Crystal record: Ir2Ni4Sn2C (P4/mmm)

Ir2Ni4Sn2C was derived from Ir2Ni4In2C (P4/mmm; itself a constructed crystal) by replacing In by Sn.

Structure relaxed by r2SCAN in the program VASP. Relaxed separately: PBEsol (VASP) and the machine-learned potential MACE-MPA-0.

Computing times, on virtual CPUs of a shared Intel Xeon server
Method | k-points | One run
r2SCAN (VASP) | 8×8×4 | not given
r2SCAN (GPAW) | 8×8×4 | 4 min on 8 CPUs
PBEsol (VASP) | 8×8×4 | not given
rSCAN (VASP) | 8×8×4 | not given
SCAN+rVV10 (VASP) | 8×8×4 | not given
MACE-MPA-0 | n/a | under 1 s on 1 CPU
One run is the wall time to compute the 9-atom cell from scratch, at fixed geometry with those k-points, plus any analysis of its bands, orbitals and charges, which differs between methods.

The properties listed below are for a state with no moment on Ni. The formation energy's elemental references include diamond-cubic C. The density of states is a broadened average over interpolated bands, and can be 20% or more from the value at the Fermi level itself.

data_Ir2Ni4Sn2C
_symmetry_space_group_name_H-M 'P4/mmm'
_symmetry_Int_Tables_number 123
_cell_length_a 3.927
_cell_length_b 3.927
_cell_length_c 7.609
_cell_angle_alpha 90
_cell_angle_beta 90
_cell_angle_gamma 90
loop_
_atom_site_label
_atom_site_fract_x
_atom_site_fract_y
_atom_site_fract_z
C1 0 0 0
Ni1 0 0.5 0.5
Ni2 0 0.5 0
Sn1 0.5 0.5 0.2663
Ir1 0 0 0.2582

At 0 K, MACE-MPA-0 finds a vibration that is very soft or unstable.

Property | Method and value
Formation energy (eV/atom) | r2SCAN gives −0.036, PBEsol gives −0.081, MACE-MPA-0 gives −0.072
Volume per atom (Å³) | r2SCAN gives 13.04, PBEsol gives 12.85, MACE-MPA-0 gives 13.07
Bulk modulus (GPa) | MACE-MPA-0 gives 187
Density of states at E_F (states/eV per atom) | r2SCAN gives 0.61, PBEsol gives 0.64

It has no band gap in r2SCAN, and the states at the Fermi level are mainly Ni d and Ir d. The hybrid HSE06 in the program VASP has no result, as it failed a test of convergence.